Relaxed point defects in GaAl3O6 (Cm)

Each is one defect in a periodic cell, named by the atoms that it adds and removes. Nearby atoms may have rearranged, and its site needn't be the most stable one. Unless it was free, the lattice is the bulk crystal's, which may come from another functional.

One interstitial Cl atom (Al30ClGa10O60, charge -1), loosely relaxed in r2SCAN:
101
Lattice="4.58 -7.3302 5.4921 4.58 7.3302 5.4921 -2.749 0 11.0113" pbc="T T T"
Al 1.454 -1.454 1.76
O 1.343 0.038 3.099
Ga 0.003 0.004 4.372
O 3.105 1.378 4.828
O 3.102 4.485 4.83
O 2.792 -4.399 4.885
O 2.827 -1.475 4.893
Cl 1.544 2.928 5.956
O 0.378 0.056 6.149
Al 3.23 -4.398 6.597
Al 3.237 -1.474 6.614
Al 3.282 1.476 6.617
Al 3.282 4.387 6.618
O 4.193 -5.855 6.886
O 4.194 -2.942 6.886
O 4.205 -0.025 6.917
O 4.273 2.932 6.919
O 4.205 5.888 6.918
Al 0.075 -1.455 7.238
Al 6.034 -0.013 7.251
Al -0.127 1.45 7.252
O 1.918 -1.446 7.845
O 1.928 -4.398 7.853
O 2.024 1.413 7.962
O 2.024 4.449 7.961
O 5.911 -4.398 8.582
O 5.923 -1.505 8.59
O -0.041 0.022 8.566
O 5.93 1.457 8.563
O 5.93 4.406 8.564
Al 1.715 -2.92 9.235
Al 1.769 0.029 9.213
Al 1.781 2.931 9.213
O 3.518 -5.915 9.458
O 3.519 -2.882 9.456
O 3.572 0 9.583
O 3.578 2.931 9.586
O 3.571 5.864 9.583
Ga 4.444 -4.399 9.826
Ga 4.583 -1.471 9.864
Ga -1.328 0.034 9.901
Ga 4.61 1.465 9.866
Ga 4.608 4.397 9.865
O 1.417 -4.398 10.381
O 1.403 -1.434 10.369
O 7.406 0.008 10.387
O 1.396 1.487 10.39
O 1.396 4.377 10.39
O 3.835 -4.396 11.632
O 4.958 -1.524 11.641
O 5.025 1.453 11.633
O 5.024 4.41 11.633
O -0.933 0.007 11.672
Al 2.022 -4.398 12.086
Al 1.75 -1.373 12.102
Al 7.817 0.008 12.107
Al 1.86 1.495 12.087
Al 1.86 4.369 12.087
O 2.8 0.034 12.35
O 2.839 2.931 12.357
O 2.8 5.829 12.351
O 2.618 -6.044 12.601
O 2.617 -2.753 12.602
Al 4.453 -2.916 12.745
Al 4.655 -0.012 12.73
Al 4.68 2.932 12.726
Al -1.274 1.477 12.775
O 6.498 -0.021 13.337
O 0.578 1.483 13.344
O 0.578 4.379 13.344
O 0.59 -4.398 13.374
O 0.507 -1.416 13.397
O 4.532 -4.399 14.026
O 4.535 1.454 14.05
O 4.539 -1.488 14.057
O 4.535 4.41 14.05
Al 0.4 -2.944 14.74
Al 6.348 -1.496 14.706
Al 0.434 -0.036 14.73
Al 6.294 1.453 14.728
Al 0.461 2.932 14.715
O 2.257 -0.06 14.975
O 2.27 2.932 14.977
O 2.256 5.923 14.977
O 2.185 -5.848 15.144
O 2.186 -2.951 15.144
Ga 3.241 -4.4 15.403
Ga 3.252 -1.5 15.392
Ga 3.209 1.436 15.373
Ga 3.21 4.427 15.374
O 5.982 -0.033 15.861
O 3.641 1.436 17.137
O 3.642 4.427 17.138
O 3.652 -4.399 17.162
O 3.648 -1.475 17.164
Al 6.33 -0.094 17.595
Al 3.361 2.932 18.229
Al 3.306 -2.944 18.266
O 5.087 -0.051 18.89
Al 5.014 -1.431 20.223
Al 4.979 1.477 20.233

One interstitial Cl atom (Al30ClGa10O60, charge +1), loosely relaxed in r2SCAN:
101
Lattice="4.58 -7.3302 5.4921 4.58 7.3302 5.4921 -2.749 0 11.0113" pbc="T T T"
Al 1.408 -1.5 1.784
Al 1.313 1.545 1.853
O 1.303 0.03 3.069
Al 3.106 0.032 3.753
Al 3.103 2.942 3.785
Ga -0.013 0.004 4.391
O 2.771 -4.377 4.899
O 2.796 -1.452 4.858
O 2.762 1.474 4.929
O 2.758 4.403 4.91
O 0.437 0.001 6.14
Al 3.186 -4.362 6.618
Al 3.236 -1.448 6.569
Al 3.23 1.473 6.621
Al 3.207 4.397 6.617
O 4.097 -5.832 6.942
O 4.155 -2.909 6.889
O 4.185 0.011 6.871
O 4.175 2.941 6.89
O 4.14 5.859 6.926
Al 0.085 -1.472 7.225
Al 6.03 2.939 7.243
Al 6.004 -2.899 7.261
Al 6.031 0.009 7.252
Al 0.087 1.452 7.258
O 1.95 -1.472 7.829
O 1.916 -4.388 7.9
O 1.94 1.441 7.895
O 1.923 4.392 7.89
O -0.052 -0.045 8.519
O 5.873 -4.38 8.616
O 5.898 -1.459 8.568
O 5.899 1.476 8.573
O 5.906 4.419 8.568
Al 1.865 -0.101 9.106
Al 7.657 -1.481 9.238
Al 7.659 1.488 9.245
Al 1.804 3.011 9.202
Al 1.771 -2.965 9.254
O 3.619 -0.021 9.512
O 3.596 2.956 9.521
O 3.538 -5.862 9.588
O 3.573 -2.948 9.552
Ga -1.551 -0.025 9.648
O 3.547 5.866 9.575
Ga 4.569 -4.407 9.935
Ga 4.603 -1.491 9.9
Ga 4.583 1.471 9.893
Ga 4.602 4.417 9.889
O 1.427 -4.403 10.42
O 1.543 -1.496 10.359
O 7.384 0.002 10.391
O 1.8 1.552 10.433
O 1.447 4.399 10.419
Cl 0.279 0.772 10.997
O -1.295 -0.017 11.625
O 5.021 4.398 11.649
O 4.997 -4.399 11.695
O 5.014 -1.473 11.665
O 4.984 1.475 11.664
Al 1.845 -4.397 12.141
Al 1.874 -1.465 12.105
Al 7.784 0.004 12.117
Al 1.834 4.424 12.147
O 2.8 -5.869 12.424
O 2.809 -2.937 12.42
O 2.847 -0.018 12.45
Al 1.981 1.497 12.364
O 2.796 5.887 12.406
O 2.84 3.001 12.481
Al 4.654 -2.928 12.774
Al 4.69 -0.008 12.768
Al 4.687 2.952 12.769
O 0.526 -1.4 13.317
O 0.539 -4.371 13.387
O 6.499 0 13.389
O 0.526 4.391 13.389
O 0.561 1.523 13.496
O 4.555 -4.442 14.145
O 4.535 -1.481 14.098
O 4.52 1.474 14.091
O 4.551 4.421 14.087
Al 0.368 -2.927 14.746
Al 6.323 -1.452 14.766
Al 6.319 1.467 14.758
O 2.13 -5.815 15.048
O 2.168 -2.911 15.046
O 2.124 5.785 15.037
O 2.171 0.018 15.063
O 2.171 2.924 15.097
Ga 3.187 -4.372 15.414
Ga 3.196 -1.45 15.39
Ga 3.215 1.466 15.422
Ga 3.228 4.374 15.384
O 5.988 0.006 15.898
O 3.511 -4.362 17.204
O 3.621 -1.451 17.155
O 3.645 1.472 17.174
O 3.613 4.411 17.154
Al 6.407 0.012 17.605
O 5.137 0.003 18.891

One interstitial Cl atom (Al30ClGa10O60, atomic moments summing to 0.9 μB), loosely relaxed in r2SCAN:
101
Lattice="4.58 -7.3302 5.4921 4.58 7.3302 5.4921 -2.749 0 11.0113" pbc="T T T"
Al 1.407 -1.477 1.708
Al 1.434 1.454 1.762
O 1.247 -0.098 2.975
Ga -0.132 -0.047 4.305
O 2.786 -4.416 4.906
O 2.872 -1.549 4.854
O 2.833 4.455 4.898
O 3.721 1.979 5.072
Cl 1.934 0.945 5.192
O 0.021 -0.054 6.165
Al 3.201 -4.391 6.625
Al 3.238 -1.449 6.588
Al 3.2 4.437 6.636
Al 3.375 1.551 6.825
O 4.162 -5.854 6.901
O 4.17 -2.932 6.902
O 4.204 -0.002 6.939
O 4.145 5.9 6.871
O 4.203 3.074 7.154
Al 6.016 -2.921 7.254
Al 0.028 -1.506 7.25
Al -0.015 1.472 7.286
Al 6.044 2.962 7.273
O 1.91 -1.415 7.807
O 1.9 -4.396 7.874
O 1.921 1.49 7.927
O 1.877 4.386 7.865
O 5.936 -4.407 8.616
O 5.903 -1.463 8.58
O -0.069 0.007 8.585
O 5.889 1.468 8.586
O 5.924 4.414 8.587
Al 1.752 -2.943 9.215
Al 7.698 -1.418 9.248
Al 1.724 0.005 9.227
Al 7.688 1.467 9.245
Al 1.708 2.918 9.265
O 3.502 -5.855 9.518
O 3.547 -2.931 9.526
O 3.495 5.783 9.503
O 3.531 0.001 9.558
O 3.505 2.894 9.627
Ga 4.554 -4.41 9.878
Ga 4.568 -1.465 9.876
Ga -1.373 0.047 9.897
Ga 4.575 1.451 9.917
Ga 4.568 4.354 9.855
O 1.407 -4.385 10.398
O 1.418 -1.48 10.354
O 7.35 0.025 10.389
O 1.355 1.443 10.406
O 1.358 4.387 10.391
O 4.969 -1.466 11.646
O -0.931 0.01 11.648
O 4.97 4.381 11.628
O 4.894 -4.391 11.665
O 5.006 1.448 11.671
Al 1.813 -4.388 12.117
Al 1.848 -1.476 12.063
Al 7.762 0.025 12.108
Al 1.81 1.441 12.109
Al 1.813 4.362 12.099
O 2.778 2.897 12.303
O 2.774 -2.929 12.389
O 2.778 -0.01 12.372
O 2.724 -5.843 12.455
O 2.735 5.798 12.458
Al 4.621 2.918 12.748
Al 4.622 -2.93 12.751
Al 4.628 -0.001 12.768
O 0.547 -1.509 13.307
O 0.53 -4.396 13.39
O 6.479 -0.005 13.38
O 0.539 1.427 13.438
O 0.52 4.421 13.358
O 4.566 4.432 14.045
O 4.496 -4.409 14.087
O 4.5 -1.469 14.07
O 4.473 1.456 14.099
Al 0.392 -0.182 14.58
Al 6.278 -1.486 14.736
Al 0.484 3.081 14.694
O 2.335 3.113 14.743
Al 0.378 -2.993 14.758
Al 6.259 1.462 14.758
O 2.184 -2.948 15.047
O 2.149 -0.036 14.998
O 2.154 -5.841 15.091
O 2.174 5.919 15.084
Ga 3.207 -4.394 15.418
Ga 3.192 -1.467 15.386
Ga 3.022 1.531 15.389
Ga 3.28 4.5 15.369
O 6.018 -0.021 15.908
O 3.559 1.507 17.146
O 3.6 4.398 17.141
O 3.622 -4.403 17.186
O 3.602 -1.458 17.151
Al 6.448 -0.024 17.627
Al 3.3 0.01 18.25
O 5.118 0.013 18.876
